Relaxed structures: F-43m TiCoSb(110) on F-43m NbFeSb(110)

1 cell of TiCoSb(110) on 1 of NbFeSb(110), with [1-10] along [1-10]; the film is strained by +1.2% and +1.2% in the plane and −0.8% along its normal. The learned potential PET-MAD placed the film on the substrate, for up to three pairs of terminations. DFT then relaxed up to 6 Å on each side of the interface, with the rest of the substrate held and the rest of the film rigid, and the same atoms of each slab alone.

The interface (11 Co, 11 Fe, 11 Nb, 22 Sb and 11 Ti atoms), relaxed in r2SCAN+rVV10:
66
Lattice="4.1792 0 0 0 5.9102 0 0 0 57.6" pbc="T T F"
Sb 4.176 3.039 6.956
Nb 4.178 0.054 7.247
Fe 2.092 1.48 7.309
Nb 2.09 2.962 9.15
Fe 0 4.489 9.216
Sb 2.09 0.003 9.285
Nb 0.001 0.015 11.345
Sb 4.178 2.97 11.287
Fe 2.089 1.488 11.353
Sb 2.09 0 13.409
Nb 2.09 2.955 13.409
Fe 0 4.433 13.409
Nb 0 0 15.498
Fe 2.09 1.478 15.498
Sb 0 2.955 15.498
Sb 2.09 0 17.588
Nb 2.09 2.955 17.588
Fe 0 4.433 17.588
Nb 0 0 19.677
Fe 2.09 1.478 19.677
Sb 0 2.955 19.677
Sb 2.09 0 21.767
Nb 2.09 2.955 21.767
Fe 0 4.433 21.767
Nb 0 5.907 23.848
Fe 2.089 1.476 23.851
Sb 0 2.952 23.854
Nb 2.089 2.95 25.943
Fe 0 4.431 25.944
Sb 2.09 5.903 25.929
Nb 0 -0.001 28.007
Fe 2.089 1.464 28.012
Sb 0 2.944 28.035
Ti 2.089 2.936 30.066
Co 0 4.438 30.08
Sb 2.089 5.896 30.099
Co 2.089 1.476 32.136
Sb 0 2.937 32.121
Ti 4.179 5.902 32.134
Ti 2.09 2.942 34.167
Co 4.179 4.431 34.17
Sb 2.089 5.887 34.173
Co 2.091 1.475 36.215
Sb 0 2.934 36.214
Ti 4.178 5.898 36.215
Ti 2.088 2.943 38.264
Co 0.002 4.43 38.263
Sb 2.09 5.889 38.263
Co 2.091 1.475 40.312
Sb 0 2.934 40.312
Ti 4.178 5.898 40.312
Ti 2.088 2.943 42.361
Co 0.002 4.43 42.361
Sb 2.09 5.889 42.36
Co 2.091 1.475 44.41
Sb 0 2.934 44.409
Ti 4.178 5.898 44.41
Ti 2.089 2.952 46.428
Co 0 4.44 46.415
Sb 2.088 5.9 46.466
Sb 4.177 2.941 48.442
Co 2.088 1.533 48.489
Ti 0 5.898 48.555
Co 4.178 4.507 50.346
Ti 2.087 3.025 50.386
Sb 2.087 0.084 50.687

The strained slab of F-43m TiCoSb(110) alone (11 Co, 11 Sb and 11 Ti atoms), relaxed in r2SCAN+rVV10:
33
Lattice="4.1792 0 0 0 5.9102 0 0 0 34.56" pbc="T T F"
Sb 2.089 0.135 6.862
Ti 2.09 3.063 7.216
Co 0 4.492 7.244
Ti 0 5.864 9.024
Co 2.089 1.54 9.073
Sb 0 2.91 9.151
Sb 2.089 5.906 11.118
Ti 2.09 2.966 11.155
Co 0 4.432 11.158
Co 2.091 1.477 13.184
Sb 0 2.936 13.183
Ti 4.178 5.9 13.184
Ti 2.088 2.945 15.233
Co 0.002 4.433 15.232
Sb 2.09 5.891 15.232
Co 2.091 1.477 17.281
Sb 0 2.936 17.281
Ti 4.178 5.9 17.281
Ti 2.088 2.945 19.33
Co 0.002 4.433 19.33
Sb 2.09 5.891 19.329
Co 2.091 1.477 21.379
Sb 0 2.936 21.378
Ti 4.178 5.9 21.379
Ti 2.09 2.954 23.397
Co 0 4.442 23.384
Sb 2.088 5.902 23.435
Sb 4.177 2.943 25.411
Co 2.088 1.535 25.459
Ti 0 5.9 25.524
Co 4.179 4.509 27.315
Ti 2.087 3.027 27.355
Sb 2.087 0.086 27.656
